Relaxed structures from a DFT study of interstitial F in amorphous Ga-Zn oxide (Ga:Zn = 1:2)

They can include metastable forms and reference structures, such as a clean host or a free molecule. Learned potentials proposed many of the starting structures, and made any amorphous part.

A periodic cell (FGa24O84Zn48, charge -1), relaxed in r2SCAN:
157
Lattice="12.6149 0 0 0 12.6149 0 0 0 12.6149" pbc="T T T"
Ga 1.242 7.258 0.133
Zn 6.261 1.239 0.233
Zn 4.072 5.782 0.273
O 11.249 0.529 0.599
O 4.585 12.558 0.649
Zn 11.971 2.386 0.859
O 0.976 3.434 0.902
Zn 6.642 4.047 0.939
O 1.437 12.568 0.888
Zn 10.587 6.807 0.994
O 12.326 7.737 0.988
O 8.31 0.74 1.051
O 8.609 4.418 1.063
O 9.11 8.076 1.105
O 4.399 9.246 1.167
O 2.503 6.657 1.325
O 5.547 5.481 1.376
Ga 8.131 11.504 1.514
Ga 3.05 0.212 1.65
Zn 5.005 10.873 1.769
Zn 12.444 12.566 1.934
O 6.32 2.307 2.121
Zn 3.28 8.309 2.319
O 3.202 1.894 2.479
Ga 1.592 2.851 2.548
O 6.609 11.402 2.539
O 9.387 10.683 2.553
O 12.611 1.908 2.738
Ga 0.027 8.242 2.728
Ga 9.392 8.796 2.748
Zn 8.85 5.145 2.846
Zn 8.105 1.949 2.941
O 10.433 6.243 2.898
O 1.594 9.146 2.855
O 3.151 11.578 3.002
Zn 5.236 5.634 3.217
Zn 2.116 6.009 3.172
Ga 4.902 2.238 3.286
O 11.14 8.971 3.44
O 1.748 4.232 3.727
O 3.796 6.923 3.657
O 12.495 11.863 3.706
O 7.155 5.731 3.846
Zn 10.831 10.892 3.817
O 0.452 6.831 3.899
Zn 1.518 10.727 3.905
O 8.928 3.48 4.024
O 4.716 3.891 4.064
O 8.555 0.598 4.198
Zn 6.958 12.169 4.245
O 8.418 8.536 4.343
O 5.257 0.763 4.46
Zn 12.342 1.039 4.476
Ga 11.314 6.207 4.559
Zn 3.872 11.975 4.732
Ga 7.255 7.229 4.895
O 11.645 4.359 5.003
Zn 3.799 8.05 5.215
Ga 0.808 3.917 5.282
O 1.054 2.094 5.378
Ga 10.205 3.237 5.364
F 9.548 6.03 5.363
O 3.797 10.053 5.381
Zn 7.704 4.477 5.459
O 5.747 8.03 5.6
Zn 0.795 7.961 5.651
O 0.765 9.956 5.743
O 10.346 10.983 5.748
Zn 9.441 0.206 5.836
O 10.954 1.559 5.758
O 7.214 11.06 5.829
Ga 4.768 3.862 5.901
Zn 8.721 9.792 5.853
Zn 5.641 9.943 6.021
O 11.7 7.222 6.097
O 6.457 3.09 6.152
O 2.702 12.409 6.209
Zn 5.338 1.258 6.355
O 3.785 2.458 6.493
O 7.378 6.202 6.536
O 2.447 7.451 6.471
Ga 2.257 1.491 6.65
O 4.406 5.438 6.693
Ga 11.898 10.536 6.737
O 1.36 4.656 6.834
Zn 2.407 10.573 6.814
O 9.197 3.704 6.87
Zn 9.038 6.899 7.199
Ga 2.695 5.839 7.272
Zn 5.69 6.76 7.29
Zn 7.807 2.408 7.419
O 8.499 0.532 7.535
Zn 12.04 1.402 7.493
O 8.676 8.818 7.597
O 12.584 12.061 7.586
Zn 7.06 11.666 7.822
O 5.609 0.335 7.932
O 5.742 10.142 7.944
Zn 11.696 7.319 7.979
O 1.255 1.939 8.133
O 11.401 9.384 8.108
O 2.663 9.714 8.488
Zn 10.075 4.209 8.616
O 10.08 6.276 8.63
Zn 1.102 3.931 8.741
O 10.645 2.014 8.751
O 5.306 7.769 8.853
Zn 7.089 8.888 8.948
Ga 4.406 9.435 8.936
Ga 9.678 9.846 8.967
Ga 9.491 0.639 9.122
O 2.637 5.374 9.08
O 10.353 11.608 9.078
O 7.105 2.373 9.191
O 11.872 4.275 9.396
O 7.947 10.648 9.375
Ga 12.143 11.832 9.385
Ga 5.588 1.336 9.462
O 4.061 2.295 9.644
O 0.185 7.281 9.564
Zn 2.305 1.478 9.848
O 5.866 4.969 9.884
Zn 4.096 4.201 10.086
Zn 9.277 6.823 10.325
Zn 2.226 6.883 10.255
Zn 12.066 8.897 10.294
Zn 2.154 10.302 10.288
Zn 11.846 2.516 10.356
Ga 7.09 3.734 10.406
O 8.797 4.461 10.389
O 12.352 0.653 10.48
Zn 5.87 6.778 10.531
O 10.085 8.822 10.522
O 1.24 2.971 10.62
Zn 12.011 5.783 10.566
O 7.576 7.754 10.637
O 0.248 10.613 10.56
O 2.544 12.327 10.644
O 4.267 10.078 10.694
O 5.971 0.243 10.947
O 8.912 0.605 10.861
Zn 7.583 11.717 10.953
O 4.129 6.963 11.333
Zn 4.302 11.955 11.363
O 1.901 8.477 11.509
O 1.037 5.741 11.675
Zn 0.875 12.438 11.737
O 10.484 5.956 11.846
O 6.743 2.928 12.009
Ga 1.778 4.039 11.991
O 3.559 4.16 11.976
Zn 3.918 8.726 12.05
Zn 8.586 8.916 12.025
O 10.566 2.804 12.116
Ga 9.518 4.364 12.103
Ga 9.691 1.068 12.431
O 7.913 10.661 12.513

A periodic cell (FGa24O84Zn48, charge -1), relaxed in HSE06:
157
Lattice="12.6149 0 0 0 12.6149 0 0 0 12.6149" pbc="T T T"
Ga 1.238 7.25 0.134
Zn 6.272 1.245 0.232
Zn 4.065 5.78 0.268
O 11.222 0.544 0.625
O 4.576 12.547 0.653
Zn 11.95 2.398 0.877
O 0.974 3.426 0.895
Zn 6.648 4.048 0.946
O 1.443 12.572 0.877
O 8.301 0.734 1.036
Zn 10.584 6.81 1
O 12.324 7.734 0.983
O 8.611 4.428 1.065
O 9.102 8.072 1.12
O 4.393 9.242 1.165
O 2.494 6.656 1.325
O 5.538 5.474 1.371
Ga 8.132 11.507 1.514
Ga 3.047 0.21 1.651
Zn 5.019 10.867 1.745
Zn 12.455 12.575 1.919
O 6.32 2.306 2.132
Zn 3.266 8.31 2.312
O 3.204 1.894 2.471
Ga 1.597 2.852 2.535
O 9.385 10.684 2.549
O 6.615 11.387 2.537
O 0.007 1.912 2.735
Ga 0.016 8.234 2.72
Ga 9.379 8.808 2.751
O 1.575 9.142 2.847
Zn 8.859 5.143 2.854
O 10.456 6.217 2.898
Zn 8.099 1.954 2.959
O 3.123 11.589 3.008
Zn 5.237 5.633 3.21
Zn 2.114 6.011 3.176
Ga 4.898 2.235 3.287
O 11.13 8.963 3.427
O 1.742 4.227 3.718
O 3.794 6.928 3.65
O 12.478 11.868 3.69
O 7.155 5.735 3.85
Zn 10.831 10.879 3.818
O 0.45 6.836 3.895
Zn 1.493 10.727 3.885
O 8.933 3.481 4.038
O 4.719 3.885 4.066
O 8.545 0.595 4.199
Zn 6.955 12.16 4.243
O 8.412 8.534 4.344
O 5.251 0.761 4.459
Zn 12.339 1.045 4.465
Ga 11.326 6.202 4.563
Zn 3.86 11.975 4.726
Ga 7.256 7.227 4.897
O 11.652 4.355 5.008
Zn 3.807 8.046 5.214
Ga 0.813 3.908 5.273
O 1.052 2.089 5.379
Ga 10.21 3.243 5.374
F 9.557 6.041 5.362
O 3.814 10.054 5.377
Zn 7.708 4.477 5.465
Zn 0.795 7.964 5.649
O 5.751 8.018 5.606
O 10.952 1.564 5.749
O 0.759 9.961 5.746
O 10.35 10.981 5.747
Zn 9.443 0.209 5.833
O 7.212 11.053 5.828
Ga 4.768 3.86 5.899
Zn 8.722 9.792 5.856
Zn 5.647 9.926 6.04
O 11.717 7.202 6.105
O 6.454 3.095 6.158
O 2.719 12.415 6.223
Zn 5.323 1.266 6.355
O 3.778 2.465 6.484
O 7.386 6.205 6.534
O 2.449 7.438 6.46
Ga 2.257 1.493 6.645
O 4.403 5.428 6.698
Ga 11.897 10.539 6.743
O 1.37 4.645 6.82
Zn 2.418 10.569 6.798
O 9.204 3.703 6.877
Zn 9.04 6.903 7.2
Ga 2.692 5.832 7.265
Zn 5.691 6.745 7.288
Zn 7.806 2.412 7.426
O 8.511 0.539 7.537
Zn 12.041 1.396 7.487
O 8.682 8.82 7.604
O 12.575 12.058 7.595
Zn 7.064 11.671 7.815
O 5.629 0.353 7.931
Zn 11.689 7.329 7.99
O 5.745 10.15 7.956
O 1.259 1.937 8.127
O 11.396 9.388 8.106
O 2.685 9.707 8.474
Zn 10.071 4.221 8.628
O 10.073 6.285 8.639
Zn 1.099 3.931 8.732
O 10.656 2.001 8.752
O 5.331 7.778 8.847
Ga 4.418 9.432 8.939
Zn 7.099 8.899 8.957
Ga 9.682 9.847 8.973
Ga 9.501 0.634 9.12
O 2.629 5.377 9.07
O 10.357 11.605 9.083
O 7.105 2.384 9.197
O 11.872 4.273 9.396
O 7.957 10.658 9.371
Ga 12.141 11.835 9.392
Ga 5.599 1.339 9.465
O 4.074 2.296 9.641
O 0.174 7.285 9.579
Zn 2.318 1.488 9.838
O 5.869 4.97 9.894
Zn 4.098 4.201 10.09
Zn 11.851 2.508 10.35
Zn 9.284 6.84 10.335
Zn 2.216 6.876 10.261
Zn 12.063 8.902 10.314
Zn 2.166 10.312 10.256
Ga 7.09 3.737 10.411
O 8.793 4.456 10.399
O 12.344 0.642 10.497
Zn 5.869 6.781 10.527
O 10.085 8.833 10.528
O 0.264 10.614 10.548
O 1.239 2.968 10.614
Zn 12.009 5.778 10.568
O 7.578 7.76 10.649
O 2.552 12.332 10.631
O 4.259 10.078 10.69
O 5.973 0.245 10.947
O 8.925 0.605 10.856
Zn 7.595 11.722 10.955
O 4.13 6.967 11.332
Zn 4.306 11.957 11.36
O 1.893 8.468 11.517
O 1.031 5.735 11.681
Zn 0.894 12.418 11.724
O 10.478 5.955 11.848
O 6.732 2.937 12.009
Ga 1.768 4.033 11.985
O 3.542 4.164 11.972
Zn 3.9 8.727 12.046
Zn 8.566 8.915 12.043
O 10.556 2.809 12.125
Ga 9.515 4.367 12.106
Ga 9.687 1.074 12.428
O 7.907 10.664 12.517
